Relaxed point defects in FeScPt2 (I4/mmm)

Each is one defect in a periodic cell, named by the atoms that it adds and removes. Nearby atoms may have rearranged, and its site needn't be the most stable one. Unless it was free, the lattice is the bulk crystal's, which may come from another functional.

One Fe vacancy (Fe11Pt24Sc12, net moment 35.2 μB), relaxed in r2SCAN:
47
Lattice="-6.0625 -6.0625 -3.7993 6.0625 -6.0625 -3.7993 4.0416 -4.0416 7.5986" pbc="T T T"
Pt 0.001 -10.097 -5.628
Fe 2.059 -10.08 -3.782
Sc 0.004 -8.086 -3.801
Sc 4.14 -7.992 -3.804
Fe 2.042 -6.066 -3.793
Pt 2.035 -12.139 -1.878
Pt 0.009 -10.103 -1.904
Pt 4.048 -10.096 -1.912
Pt -2.037 -8.07 -1.931
Pt 2.039 -8.079 -1.917
Pt 0.001 -6.054 -1.91
Pt -2.032 -4.03 -1.904
Pt 2.031 -4.03 -1.904
Pt 6.056 -8.092 -1.839
Pt -4.039 -6.056 -1.842
Pt 4.035 -6.062 -1.832
Sc 2.128 -14.246 0.009
Fe 0.035 -12.155 -0.014
Fe 4.045 -12.135 0.014
Sc -2.021 -10.095 -0.041
Sc 2.025 -10.107 0.002
Sc 6.06 -10.111 0.007
Fe 0.013 -8.066 -0.031
Fe 4.029 -8.1 0.031
Sc -2.018 -6.055 -0.007
Sc 2.017 -6.059 -0.002
Sc 6.063 -6.071 0.041
Fe -0.003 -4.032 -0.014
Fe 4.007 -4.011 0.014
Sc 1.914 -1.92 -0.009
Pt 0.006 -10.105 1.832
Pt 8.081 -10.111 1.842
Pt -2.014 -8.074 1.839
Pt 2.01 -12.136 1.904
Pt 6.073 -12.137 1.904
Pt 4.04 -10.112 1.91
Pt 2.002 -8.088 1.917
Pt 6.078 -8.097 1.931
Pt -0.007 -6.07 1.912
Pt 4.033 -6.063 1.904
Pt 2.007 -4.028 1.878
Fe 2 -10.1 3.793
Sc -0.098 -8.174 3.804
Sc 4.038 -8.081 3.801
Fe 1.983 -6.087 3.782
Fe 2.021 -2.021 3.799
Pt 4.041 -6.07 5.628
